Relaxed structures: F-43m GaP(110) on Cmc21 Si2N2O(110)

5 cells of GaP(110) on 4 of Si2N2O(110), with [001] along [1-10]; the film is strained by +0.9% and −4.0% in the plane and +1.5% along its normal. The learned potential PET-MAD placed the film on the substrate, for up to three pairs of terminations. DFT then relaxed up to 6 Å on each side of the interface, with the rest of the substrate held and the rest of the film rigid, and the same atoms of each slab alone.

The strained slab of F-43m GaP(110) alone (50 Ga and 50 P atoms), relaxed in r2SCAN+rVV10:
100
Lattice="0 5.2174 0 -19.3954 0 0 0 0 32" pbc="T T F"
P -19.369 0.965 6.994
P -15.491 0.965 6.994
P -11.611 0.966 6.994
P -7.732 0.966 6.994
P -3.853 0.965 6.994
Ga -17.43 2.076 7.602
Ga -13.551 2.076 7.602
Ga -9.672 2.076 7.603
Ga -5.792 2.076 7.603
Ga -1.913 2.076 7.602
Ga -19.369 5.075 9.091
Ga -15.49 5.075 9.091
Ga -11.611 5.075 9.092
Ga -7.731 5.075 9.092
Ga -3.852 5.075 9.091
P -17.429 3.756 9.193
P -13.55 3.756 9.193
P -9.671 3.756 9.193
P -5.792 3.756 9.193
P -1.913 3.756 9.193
P -19.369 1.124 11.101
P -15.49 1.124 11.101
P -11.611 1.124 11.101
P -7.732 1.124 11.101
P -3.853 1.124 11.101
Ga -17.43 2.441 11.146
Ga -13.551 2.441 11.146
Ga -9.671 2.441 11.146
Ga -5.792 2.441 11.146
Ga -1.913 2.441 11.146
P -17.429 3.756 13.074
P -13.55 3.756 13.074
P -9.671 3.756 13.074
P -5.792 3.756 13.074
P -1.913 3.756 13.074
Ga -19.369 5.065 13.074
Ga -15.49 5.065 13.074
Ga -11.611 5.065 13.074
Ga -7.732 5.065 13.074
Ga -3.853 5.065 13.074
P -19.369 1.148 15.024
P -15.49 1.148 15.024
P -11.611 1.148 15.024
P -7.732 1.148 15.024
P -3.853 1.148 15.024
Ga -17.43 2.456 15.024
Ga -13.551 2.456 15.024
Ga -9.671 2.456 15.024
Ga -5.792 2.456 15.024
Ga -1.913 2.456 15.024
P -17.429 3.756 16.974
P -13.55 3.756 16.974
P -9.671 3.756 16.974
P -5.792 3.756 16.974
P -1.913 3.756 16.974
Ga -19.369 5.065 16.974
Ga -15.49 5.065 16.974
Ga -11.611 5.065 16.974
Ga -7.732 5.065 16.974
Ga -3.853 5.065 16.974
P -19.369 1.148 18.924
P -15.49 1.148 18.924
P -11.611 1.148 18.924
P -7.732 1.148 18.924
P -3.853 1.148 18.924
Ga -17.43 2.456 18.924
Ga -13.551 2.456 18.924
Ga -9.671 2.456 18.924
Ga -5.792 2.456 18.924
Ga -1.913 2.456 18.924
Ga -19.369 5.047 20.845
Ga -15.49 5.047 20.845
Ga -11.611 5.047 20.845
Ga -7.731 5.047 20.845
Ga -3.852 5.047 20.845
P -17.431 3.733 20.889
P -13.552 3.733 20.889
P -9.672 3.733 20.889
P -5.793 3.733 20.889
P -1.914 3.733 20.889
P -19.37 1.145 22.793
P -15.491 1.145 22.793
P -11.612 1.145 22.793
P -7.733 1.145 22.793
P -3.854 1.145 22.793
Ga -17.429 2.459 22.895
Ga -13.55 2.459 22.895
Ga -9.671 2.459 22.895
Ga -5.792 2.459 22.895
Ga -1.913 2.459 22.895
Ga -19.374 4.691 24.392
Ga -15.495 4.691 24.392
Ga -11.616 4.691 24.392
Ga -7.736 4.691 24.392
Ga -3.857 4.691 24.392
P -17.434 3.576 24.993
P -13.555 3.576 24.993
P -9.676 3.576 24.993
P -5.797 3.576 24.993
P -1.918 3.576 24.993
